Relaxed structures from a DFT study of one Pd atom on free-standing pristine monolayer 1H-WSe2, at 4% biaxial tension

They can include metastable forms and reference structures, such as a clean host or a free molecule. Learned potentials proposed many of the starting structures, and made any amorphous part.

A slab (PdSe54W27), relaxed in r2SCAN+rVV10:
82
Lattice="15.4402 8.9144 0 -15.4402 8.9144 0 0 0 17" pbc="T T F"
Se -3.434 3.96 6.245
Se 0 3.96 6.245
Se 3.431 3.959 6.239
Se 6.864 3.963 6.237
Se -12.011 6.936 6.245
Se -8.578 6.932 6.232
Se -5.147 6.935 6.232
Se -1.717 6.931 6.237
Se 1.714 6.934 6.232
Se 5.145 6.932 6.232
Se 8.578 6.936 6.245
Se -10.297 9.907 6.239
Se -6.865 9.905 6.232
Se -3.43 9.906 6.239
Se -0.004 9.905 6.239
Se 3.432 9.904 6.232
Se 6.863 9.906 6.239
Se -5.145 12.877 6.245
Se 1.712 12.876 6.245
Se 5.143 12.878 6.237
Se 8.576 12.874 6.239
Se 1.714 0.99 6.257
Se 12.036 6.95 6.327
Se 10.292 9.905 6.257
Se 13.723 9.873 6.327
Se -1.716 12.876 6.258
Se -0.029 15.864 6.327
W -3.455 2.003 7.887
W 0.022 2.003 7.887
W 3.435 1.983 7.869
W -8.579 4.954 7.856
W -5.151 4.96 7.859
W -1.717 4.956 7.865
W 1.718 4.96 7.859
W 5.146 4.954 7.857
W 8.573 4.95 7.865
W -13.695 7.933 7.887
W -10.286 7.923 7.859
W -6.864 7.924 7.852
W -3.433 7.923 7.856
W 0 7.923 7.856
W 3.43 7.923 7.853
W 6.853 7.923 7.859
W 10.262 7.933 7.887
W -8.578 10.895 7.857
W -5.152 10.888 7.859
W -1.717 10.89 7.869
W 1.72 10.888 7.859
W 5.145 10.894 7.856
W 8.572 10.898 7.869
W -3.44 13.837 7.887
W 0.007 13.836 7.887
W 3.433 13.865 7.865
W 13.723 7.924 7.986
Se 1.731 1 9.505
Se -6.868 3.97 9.482
Se -3.445 3.992 9.493
Se 0.011 3.991 9.493
Se 3.434 3.969 9.482
Se 6.856 3.959 9.48
Se -11.978 6.929 9.493
Se -8.572 6.933 9.478
Se -5.151 6.94 9.478
Se -1.717 6.939 9.48
Se 1.718 6.939 9.478
Se 5.139 6.933 9.478
Se 8.545 6.929 9.493
Se -10.286 9.905 9.482
Se -6.867 9.899 9.478
Se -3.437 9.897 9.482
Se 0.003 9.897 9.482
Se 3.434 9.899 9.478
Se 6.852 9.905 9.482
Se 10.275 9.915 9.505
Se -5.167 12.851 9.493
Se -1.716 12.857 9.505
Se 1.734 12.851 9.493
Se 5.151 12.873 9.48
Se -1.717 1.136 9.561
Se 11.882 6.861 9.562
Se 0.125 15.775 9.561
Pd 13.724 7.925 10.768

A slab (PdSe54W27), relaxed in r2SCAN+rVV10:
82
Lattice="15.4402 8.9144 0 -15.4402 8.9144 0 0 0 17" pbc="T T F"
Se -1.713 0.992 5.768
Se -6.863 3.963 5.773
Se -3.434 3.976 5.758
Se 0.005 3.974 5.76
Se 3.434 3.963 5.773
Se 6.864 3.963 5.774
Se -12.006 6.933 5.773
Se -8.577 6.934 5.773
Se -5.147 6.938 5.772
Se -1.714 6.936 5.773
Se 1.718 6.938 5.772
Se 5.148 6.934 5.774
Se 8.578 6.933 5.775
Se -13.712 9.903 5.76
Se -10.288 9.905 5.772
Se -6.861 9.906 5.775
Se -3.43 9.906 5.773
Se 0.001 9.906 5.773
Se 3.432 9.905 5.775
Se 6.86 9.904 5.773
Se 10.282 9.902 5.759
Se -5.148 12.875 5.773
Se -1.715 12.876 5.773
Se 1.72 12.874 5.772
Se 5.148 12.876 5.773
Se -3.439 15.84 5.759
Se 0.011 15.839 5.758
W -3.449 1.993 7.368
W 0.02 1.992 7.373
W -1.715 4.949 7.389
W -8.578 4.954 7.394
W -5.143 4.956 7.391
W 1.714 4.956 7.391
W 5.149 4.954 7.395
W 8.579 4.952 7.395
W -13.727 7.926 7.389
W -10.291 7.925 7.394
W -6.862 7.924 7.395
W -3.431 7.926 7.394
W 0.002 7.925 7.394
W 3.433 7.924 7.396
W 6.863 7.925 7.396
W 10.299 7.927 7.39
W -12.006 10.892 7.391
W -8.577 10.897 7.395
W -5.145 10.896 7.395
W -1.715 10.895 7.394
W 1.716 10.896 7.395
W 5.148 10.896 7.396
W 8.577 10.892 7.392
W -3.434 13.869 7.391
W 0.005 13.868 7.391
W 3.432 13.866 7.394
W -1.714 16.817 7.369
Se -1.717 0.99 8.969
Se 1.711 0.994 9.009
Se -6.859 3.962 9.012
Se -3.43 3.954 9.008
Se 0.001 3.955 9.009
Se 3.43 3.961 9.012
Se 6.863 3.963 9.017
Se -12.012 6.936 9.012
Se -8.577 6.933 9.017
Se -5.145 6.934 9.015
Se -1.715 6.929 9.012
Se 1.716 6.934 9.016
Se 5.148 6.933 9.017
Se 8.584 6.937 9.014
Se 12.019 6.94 9.009
Se -10.293 9.905 9.015
Se -6.861 9.906 9.016
Se -3.429 9.905 9.016
Se 0 9.905 9.016
Se 3.432 9.905 9.017
Se 6.864 9.906 9.017
Se 10.304 9.911 9.009
Se -5.145 12.878 9.016
Se -1.714 12.88 9.011
Se 1.717 12.878 9.016
Se 5.148 12.877 9.016
Se -0.006 15.852 9.008
Pd 13.623 9.849 11.242

A slab (PdSe54W27), relaxed in r2SCAN+rVV10:
82
Lattice="15.4402 8.9144 0 -15.4402 8.9144 0 0 0 17" pbc="T T F"
Se 6.85 3.954 6.735
Se -8.576 6.926 6.747
Se -5.148 6.932 6.719
Se -1.72 6.937 6.747
Se 1.711 6.937 6.747
Se 5.138 6.932 6.719
Se 8.566 6.925 6.747
Se -6.867 9.896 6.719
Se -3.44 9.903 6.719
Se -0.005 9.91 6.735
Se 3.43 9.903 6.719
Se 6.857 9.896 6.719
Se -5.158 12.868 6.747
Se 5.149 12.868 6.746
Se 8.581 12.868 6.734
Se -3.427 3.959 6.783
Se -0.005 4.008 6.776
Se 3.418 3.959 6.783
Se 11.961 6.904 6.776
Se -10.301 9.893 6.783
Se 10.292 9.893 6.783
Se -1.725 12.88 6.783
Se 1.716 12.879 6.783
Se 3.47 15.819 6.776
Se 1.707 0.984 7.027
Se 13.726 9.898 7.027
Se -0.004 15.85 7.027
W -6.849 7.923 8.347
W -3.448 7.935 8.348
W 3.438 7.934 8.347
W 6.839 7.922 8.347
W -5.158 10.874 8.348
W 5.149 10.874 8.347
W 8.554 4.937 8.361
W -5.159 4.974 8.362
W -1.711 4.995 8.409
W 1.702 4.995 8.409
W 5.15 4.974 8.362
W -10.263 7.889 8.409
W -0.005 7.942 8.36
W 10.253 7.888 8.409
W -8.556 10.885 8.362
W -1.739 10.872 8.362
W 1.73 10.872 8.362
W 8.547 10.885 8.362
W -3.48 13.848 8.409
W 3.471 13.848 8.409
W 6.877 13.851 8.36
W 3.519 2.031 8.451
W 11.913 10.944 8.451
W -0.004 13.757 8.451
W -0.004 2.259 8.588
W 13.475 7.779 8.588
W 1.954 16.693 8.588
Pd 15.435 8.911 9.566
Se -3.48 4.042 10.022
Se 3.47 4.042 10.023
Se 6.856 3.957 9.982
Se -8.519 6.91 9.99
Se -5.151 6.949 9.978
Se 5.141 6.949 9.978
Se 8.51 6.911 9.99
Se -1.736 6.994 9.99
Se 1.726 6.994 9.99
Se -10.203 9.897 10.022
Se -6.85 9.89 9.978
Se -3.454 9.892 9.978
Se -0.005 9.903 9.982
Se 3.444 9.892 9.978
Se 6.841 9.89 9.978
Se 10.194 9.897 10.022
Se -5.199 12.827 9.99
Se -1.77 12.793 10.022
Se 1.762 12.792 10.022
Se 5.19 12.827 9.99
Se 8.575 12.871 9.982
Se -0.005 4.184 10.14
Se 11.808 6.816 10.141
Se 3.622 15.73 10.14
Se 2.014 1.161 10.281
Se 13.418 10.074 10.281
Se -0.003 15.496 10.281

A slab (PdSe54W27), relaxed in r2SCAN+rVV10:
82
Lattice="15.4402 8.9144 0 -15.4402 8.9144 0 0 0 17" pbc="T T F"
Se -3.395 4.145 6.795
Se 0.05 4.107 6.842
Se 8.335 6.783 6.783
Se -11.834 6.858 6.828
Se -1.666 1.202 6.864
Se 3.42 3.968 6.881
Se 11.763 6.811 6.864
Se -8.496 6.878 6.866
Se 5.085 6.91 6.876
Se -5.122 6.957 6.878
Se -1.683 7.011 6.876
Se 1.724 6.995 6.862
Se -10.273 9.844 6.882
Se 10.399 9.804 6.936
Se -13.646 9.923 6.897
Se -6.875 9.863 6.862
Se -3.436 9.918 6.879
Se 3.472 9.904 6.867
Se 6.901 9.87 6.875
Se 0.025 9.951 6.887
Se -8.649 12.79 6.872
Se -5.233 12.802 6.877
Se 1.808 12.842 6.854
Se 5.226 12.832 6.886
Se 8.644 12.822 6.879
Se -1.722 12.874 6.878
Se 0.2 15.754 6.958
W 0.113 2.219 8.5
W -3.383 2.337 8.5
W -8.491 4.912 8.5
W 5.116 4.925 8.5
W -5.105 4.976 8.5
W -1.684 5.038 8.5
W 1.725 5.038 8.5
W 9.904 7.621 8.5
W -10.198 7.842 8.5
W -13.416 7.853 8.5
W -6.838 7.909 8.5
W 3.419 7.943 8.5
W 6.798 7.875 8.5
W -3.41 7.956 8.5
W 0.032 7.979 8.5
W 12.262 8.656 8.499
W -8.583 10.827 8.5
W -5.195 10.848 8.5
W 8.621 10.841 8.5
W -11.969 10.892 8.5
W -1.721 10.919 8.5
W 1.786 10.902 8.5
W 5.197 10.851 8.5
W -3.516 13.75 8.5
W 0.076 13.696 8.5
W -6.979 13.793 8.5
W 3.518 13.84 8.5
Pd -0.649 17.388 8.5
Se 0.199 15.755 10.042
Se -1.666 1.202 10.136
Se 3.42 3.967 10.119
Se 11.764 6.811 10.136
Se -8.496 6.878 10.134
Se 5.085 6.91 10.124
Se -5.122 6.957 10.122
Se -1.683 7.011 10.123
Se 1.724 6.995 10.137
Se -10.273 9.844 10.117
Se 10.399 9.804 10.063
Se -13.646 9.923 10.103
Se -6.875 9.863 10.138
Se -3.435 9.918 10.12
Se 3.472 9.904 10.132
Se 6.901 9.87 10.125
Se 0.025 9.951 10.113
Se -8.649 12.789 10.128
Se -5.233 12.802 10.123
Se 1.808 12.842 10.145
Se 5.226 12.832 10.114
Se 8.644 12.822 10.121
Se -1.722 12.874 10.122
Se -3.395 4.145 10.205
Se 0.05 4.107 10.157
Se 8.335 6.783 10.217
Se -11.834 6.858 10.172

A slab (PdSe54W27), relaxed in r2SCAN+rVV10:
82
Lattice="15.4402 8.9144 0 -15.4402 8.9144 0 0 0 17" pbc="T T F"
Se -6.863 3.961 6.232
Se -3.432 3.963 6.232
Se -0.001 3.959 6.237
Se 3.43 3.963 6.232
Se 6.861 3.961 6.232
Se -8.582 6.935 6.239
Se -5.15 6.934 6.232
Se -1.714 6.934 6.239
Se 1.712 6.934 6.239
Se 5.147 6.933 6.232
Se 8.579 6.935 6.239
Se -13.725 9.902 6.245
Se -10.294 9.902 6.239
Se -6.861 9.906 6.238
Se -3.43 9.905 6.245
Se 3.428 9.904 6.246
Se 6.859 9.906 6.237
Se 10.291 9.902 6.239
Se 13.722 9.903 6.245
Se -5.146 12.878 6.246
Se 5.144 12.878 6.246
Se -12.011 6.933 6.258
Se 12.008 6.933 6.258
Se -0.001 9.905 6.258
Se -1.689 12.892 6.327
Se 1.687 12.892 6.327
Se -0.001 15.816 6.327
W -3.436 1.989 7.858
W -0.001 1.985 7.865
W 3.433 1.988 7.859
W -8.571 4.952 7.859
W -5.148 4.952 7.853
W -1.718 4.952 7.856
W 1.716 4.952 7.856
W 5.146 4.952 7.853
W 8.569 4.952 7.859
W -13.704 7.946 7.888
W -10.29 7.926 7.87
W -6.863 7.923 7.857
W -3.437 7.917 7.859
W -0.001 7.918 7.869
W 3.435 7.916 7.859
W 6.86 7.923 7.857
W 10.288 7.927 7.869
W 13.701 7.946 7.887
W -8.579 10.897 7.857
W -5.151 10.893 7.866
W -1.725 10.865 7.888
W 1.722 10.865 7.888
W 5.149 10.893 7.866
W 8.576 10.897 7.857
W -3.462 13.876 7.888
W 3.459 13.875 7.888
W -0.001 13.866 7.985
Se -1.729 1.021 9.493
Se 1.726 1.02 9.493
Se -6.857 3.962 9.478
Se -3.436 3.968 9.478
Se -0.001 3.968 9.48
Se 3.433 3.968 9.477
Se 6.855 3.962 9.478
Se -11.994 6.943 9.505
Se -8.571 6.933 9.483
Se -5.152 6.927 9.478
Se -1.721 6.925 9.482
Se 1.719 6.925 9.482
Se 5.149 6.927 9.478
Se 8.568 6.933 9.482
Se 11.991 6.943 9.505
Se -10.29 9.913 9.482
Se -6.869 9.902 9.48
Se -3.452 9.879 9.493
Se -0.001 9.885 9.505
Se 3.45 9.879 9.493
Se 6.866 9.902 9.48
Se 10.288 9.913 9.482
Se -5.179 12.872 9.493
Se 5.177 12.872 9.493
Se -1.842 12.803 9.562
Se 1.84 12.803 9.562
Se -0.002 15.994 9.562
Pd -0.001 13.868 10.768

A slab (PdSe54W27), relaxed in r2SCAN+rVV10:
82
Lattice="15.4402 8.9144 0 -15.4402 8.9144 0 0 0 17" pbc="T T F"
Se -3.672 9.779 6.552
Se 3.669 9.779 6.552
Se -0.001 10 6.627
Se -1.971 12.738 6.57
Se 1.97 12.737 6.57
Se -6.831 3.945 6.691
Se 6.828 3.945 6.691
Se -3.427 4.006 6.698
Se -0.001 4.034 6.711
Se 3.424 4.005 6.698
Se -8.648 6.924 6.714
Se -5.224 6.904 6.679
Se 5.221 6.904 6.679
Se 8.645 6.923 6.714
Se -1.732 6.974 6.656
Se 1.729 6.973 6.656
Se -10.358 9.894 6.727
Se -6.983 9.874 6.685
Se 6.981 9.874 6.685
Se 10.355 9.895 6.727
Se -5.267 12.837 6.666
Se 5.266 12.836 6.665
Se -1.698 1.076 6.799
Se 1.695 1.076 6.799
Se -3.307 15.89 6.833
Se 3.303 15.889 6.833
Se -0.002 16.007 6.951
W -0.001 12.257 8.119
W -0.001 7.986 8.244
W -2.102 10.746 8.208
W 2.099 10.746 8.208
W -8.537 4.927 8.322
W 8.534 4.927 8.322
W -5.157 4.959 8.315
W -1.724 5.036 8.312
W 1.722 5.036 8.313
W 5.155 4.959 8.315
W -6.929 7.907 8.315
W -3.502 7.914 8.279
W 3.5 7.914 8.279
W 6.926 7.907 8.315
W -5.254 10.837 8.29
W 5.251 10.837 8.29
W -8.644 10.893 8.328
W 8.641 10.893 8.328
W -3.599 13.807 8.305
W 3.597 13.806 8.305
W -3.437 2.07 8.358
W -0.001 2.13 8.396
W 3.435 2.07 8.358
W -10.337 7.927 8.369
W 10.333 7.927 8.369
W -13.781 8.124 8.54
W 13.776 8.124 8.54
Pd -0.002 14.603 8.986
Se -0.001 10.079 9.751
Se -5.194 6.929 9.926
Se 5.192 6.928 9.926
Se -1.711 7.032 9.899
Se 1.708 7.032 9.899
Se -6.947 9.878 9.937
Se 6.945 9.878 9.937
Se -5.249 12.81 9.949
Se -1.848 12.799 9.867
Se 1.846 12.8 9.867
Se 5.247 12.809 9.949
Se -1.757 1.248 10.047
Se 1.754 1.248 10.048
Se -6.831 3.955 9.953
Se 6.829 3.955 9.953
Se -3.434 4.062 9.956
Se -0.001 4.124 9.968
Se 3.431 4.062 9.956
Se -8.602 6.91 9.955
Se 8.599 6.91 9.956
Se -3.609 9.823 9.966
Se 3.606 9.823 9.966
Se -10.324 9.919 9.977
Se 10.321 9.919 9.977
Se -3.419 15.822 9.995
Se 3.415 15.822 9.994
Se -0.002 16.535 10.448

A slab (PdSe54W27), relaxed in r2SCAN+rVV10:
82
Lattice="15.4402 8.9144 0 -15.4402 8.9144 0 0 0 17" pbc="T T F"
Se -1.72 0.992 6.148
Se 1.718 0.992 6.148
Se -0.001 3.949 6.133
Se -6.87 3.965 6.116
Se -3.438 3.97 6.115
Se 3.435 3.97 6.115
Se 6.867 3.965 6.116
Se -12.021 6.939 6.133
Se -8.584 6.937 6.119
Se -5.151 6.936 6.115
Se -1.717 6.927 6.119
Se 1.714 6.927 6.118
Se 5.149 6.936 6.114
Se 8.582 6.937 6.119
Se 12.018 6.939 6.133
Se -10.284 9.905 6.115
Se -6.859 9.906 6.115
Se -3.433 9.9 6.115
Se -0.001 9.898 6.116
Se 3.431 9.9 6.115
Se 6.857 9.906 6.115
Se 10.282 9.905 6.115
Se -5.142 12.879 6.118
Se -1.721 12.867 6.115
Se 1.719 12.868 6.115
Se 5.14 12.879 6.119
Se -0.001 15.844 6.147
W -3.46 1.997 7.734
W 3.458 1.997 7.734
W -8.584 4.955 7.739
W -5.154 4.959 7.737
W -1.72 4.95 7.744
W 1.717 4.951 7.745
W 5.151 4.958 7.737
W 8.582 4.955 7.739
W -10.295 7.927 7.745
W -6.864 7.926 7.738
W -3.434 7.921 7.738
W -0.001 7.919 7.739
W 3.432 7.921 7.737
W 6.862 7.926 7.738
W 10.292 7.927 7.745
W -8.571 10.897 7.737
W -5.145 10.895 7.738
W -1.719 10.887 7.737
W 1.717 10.887 7.737
W 5.143 10.895 7.738
W 8.569 10.897 7.737
W -0.001 13.836 7.734
W -3.43 13.865 7.745
W 3.428 13.865 7.745
W -0.001 1.986 7.766
W -13.722 7.921 7.766
W 13.719 7.921 7.766
Se -1.742 1.005 9.393
Se 1.74 1.005 9.393
Se -6.869 3.965 9.358
Se -3.444 3.97 9.361
Se -0.001 3.967 9.376
Se 3.442 3.97 9.361
Se 6.867 3.965 9.358
Se -12.005 6.93 9.376
Se -8.579 6.935 9.362
Se -5.151 6.936 9.359
Se -1.718 6.933 9.361
Se 1.716 6.933 9.361
Se 5.149 6.936 9.359
Se 8.576 6.935 9.362
Se 12.003 6.93 9.376
Se -10.282 9.911 9.362
Se -6.859 9.906 9.359
Se -3.433 9.9 9.359
Se -0.001 9.899 9.358
Se 3.431 9.9 9.359
Se 6.857 9.906 9.359
Se 10.279 9.911 9.362
Se -5.147 12.875 9.362
Se -1.718 12.862 9.361
Se 1.716 12.862 9.361
Se 5.144 12.875 9.362
Se -0.001 15.819 9.393
Pd 0 0 10.886
